Relaxed surfaces of CaLaIr4Ga4 (P4/mmm)

Miller indices refer to the conventional cell with roughly a = 4.3 Å, c = 10.1 Å. A slab's termination, or an adsorbate's site, needn't be the most stable one. Unless it was free, the lattice is the bulk crystal's, which may come from another functional.

A (001) slab (4 Ca, 16 Ga, 16 Ir and 4 La atoms), relaxed in r2SCAN:
40
Lattice="6.0733 0 0 0 6.0733 0 0 0 35.7045" pbc="T T F"
Ca 0 0 8.29
Ga 3.037 0 9.112
Ga 0 3.037 9.112
Ir 1.554 1.554 10.347
Ir 4.519 1.554 10.347
Ir 1.554 4.519 10.347
Ir 4.519 4.519 10.347
Ga 0 0 11.504
Ga 3.037 3.037 11.632
La 3.037 0 12.778
La 0 3.037 12.778
Ga 0 0 14.12
Ga 3.037 3.037 14.227
Ir 1.499 1.499 15.376
Ir 4.575 1.499 15.376
Ir 1.499 4.575 15.376
Ir 4.575 4.575 15.376
Ga 3.037 0 16.58
Ga 0 3.037 16.58
Ca 3.037 3.037 17.817
Ca 0 0 17.888
Ga 3.037 0 19.124
Ga 0 3.037 19.124
Ir 1.538 1.538 20.329
Ir 4.535 1.538 20.329
Ir 1.538 4.535 20.329
Ir 4.535 4.535 20.329
Ga 0 0 21.478
Ga 3.037 3.037 21.585
La 3.037 0 22.926
La 0 3.037 22.926
Ga 0 0 24.072
Ga 3.037 3.037 24.2
Ir 1.483 1.483 25.357
Ir 4.591 1.483 25.357
Ir 1.483 4.591 25.357
Ir 4.591 4.591 25.357
Ga 3.037 0 26.592
Ga 0 3.037 26.592
Ca 3.037 3.037 27.415

A (001) slab (2 Ca, 8 Ga, 8 Ir and 2 La atoms), relaxed in r2SCAN with the first 10 atoms held:
20
Lattice="4.2945 0 0 0 4.2945 0 0 0 34.4229" pbc="T T F"
La 2.147 2.147 12.836
Ga 0 0 14.15
Ir 2.147 0 15.356
Ir 0 2.147 15.356
Ga 2.147 2.147 16.571
Ca 0 0 17.852
Ga 2.147 2.147 19.134
Ir 2.147 0 20.348
Ir 0 2.147 20.348
Ga 0 0 21.554
Ca 0 0 8.22
Ga 2.147 2.147 9.019
Ir 2.147 0 10.298
Ir 0 2.147 10.298
Ga 0 0 11.541
La 2.147 2.147 22.984
Ga 0 0 24.185
Ir 2.147 0 25.365
Ir 0 2.147 25.365
Ga 2.147 2.147 26.573
